Relaxed structures: Hf2CrSi2

In Hf2CrSi2, the spins of the Cr atoms were started parallel, alternating in sign from one plane of Cr to the next, or absent. Indices refer to the conventional cell of the ordered crystal (C2/m). The atoms, the lattice and the sizes of the moments relaxed in each state.

Hf2CrSi2 (C2/m), spins ferromagnetic, relaxed in r2SCAN (VASP):
{"group": "C2/m", "cell": {"a": 10.136, "b": 3.832, "c": 9.475, "beta": 118.22}, "sites": [["Cr", "4i", 0.2198, 0.5, 0.8712], ["Hf", "4i", 0.0054, 0, 0.1768], ["Hf", "4i", 0.1906, 0, 0.6051], ["Si", "4i", 0.0161, 0.5, 0.3817], ["Si", "4i", 0.1346, 0.5, 0.0681]]}

Hf2CrSi2 (C2/m), spins ferromagnetic, relaxed in PBEsol (VASP):
{"group": "C2/m", "cell": {"a": 10.12, "b": 3.73, "c": 9.497, "beta": 118.2}, "sites": [["Cr", "4i", 0.2159, 0.5, 0.8677], ["Hf", "4i", 0.007, 0, 0.1781], ["Hf", "4i", 0.1932, 0, 0.6094], ["Si", "4i", 0.0156, 0.5, 0.3821], ["Si", "4i", 0.1345, 0.5, 0.0647]]}

Hf2CrSi2 (C2/m), spins alternating (010) planes, relaxed in r2SCAN (VASP):
{"group": "C2/m", "cell": {"a": 10.237, "b": 3.798, "c": 9.493, "beta": 117.96}, "sites": [["Cr", "4i", 0.2173, 0.5, 0.8671], ["Hf", "4i", 0.0097, 0, 0.1789], ["Hf", "4i", 0.1923, 0, 0.6084], ["Si", "4i", 0.0173, 0.5, 0.3832], ["Si", "4i", 0.1319, 0.5, 0.0653]]}

Hf2CrSi2 (C2/m), spins alternating (010) planes, relaxed in PBEsol (VASP):
{"group": "C2/m", "cell": {"a": 10.145, "b": 3.718, "c": 9.505, "beta": 118.23}, "sites": [["Cr", "4i", 0.2153, 0.5, 0.8679], ["Hf", "4i", 0.0078, 0, 0.1786], ["Hf", "4i", 0.1934, 0, 0.6097], ["Si", "4i", 0.0159, 0.5, 0.3824], ["Si", "4i", 0.134, 0.5, 0.0644]]}

Hf2CrSi2 (C2/m), no spin, relaxed in r2SCAN (VASP):
{"group": "C2/m", "cell": {"a": 10.318, "b": 3.657, "c": 9.609, "beta": 118.48}, "sites": [["Cr", "4i", 0.2119, 0.5, 0.8683], ["Hf", "4i", 0.0095, 0, 0.18], ["Hf", "4i", 0.1941, 0, 0.61], ["Si", "4i", 0.0155, 0.5, 0.3839], ["Si", "4i", 0.1317, 0.5, 0.0636]]}

Hf2CrSi2 (C2/m), no spin, relaxed in PBEsol (VASP):
{"group": "C2/m", "cell": {"a": 10.194, "b": 3.679, "c": 9.538, "beta": 118.36}, "sites": [["Cr", "4i", 0.2136, 0.5, 0.868], ["Hf", "4i", 0.0086, 0, 0.1792], ["Hf", "4i", 0.1941, 0, 0.6098], ["Si", "4i", 0.0157, 0.5, 0.3829], ["Si", "4i", 0.1333, 0.5, 0.0641]]}
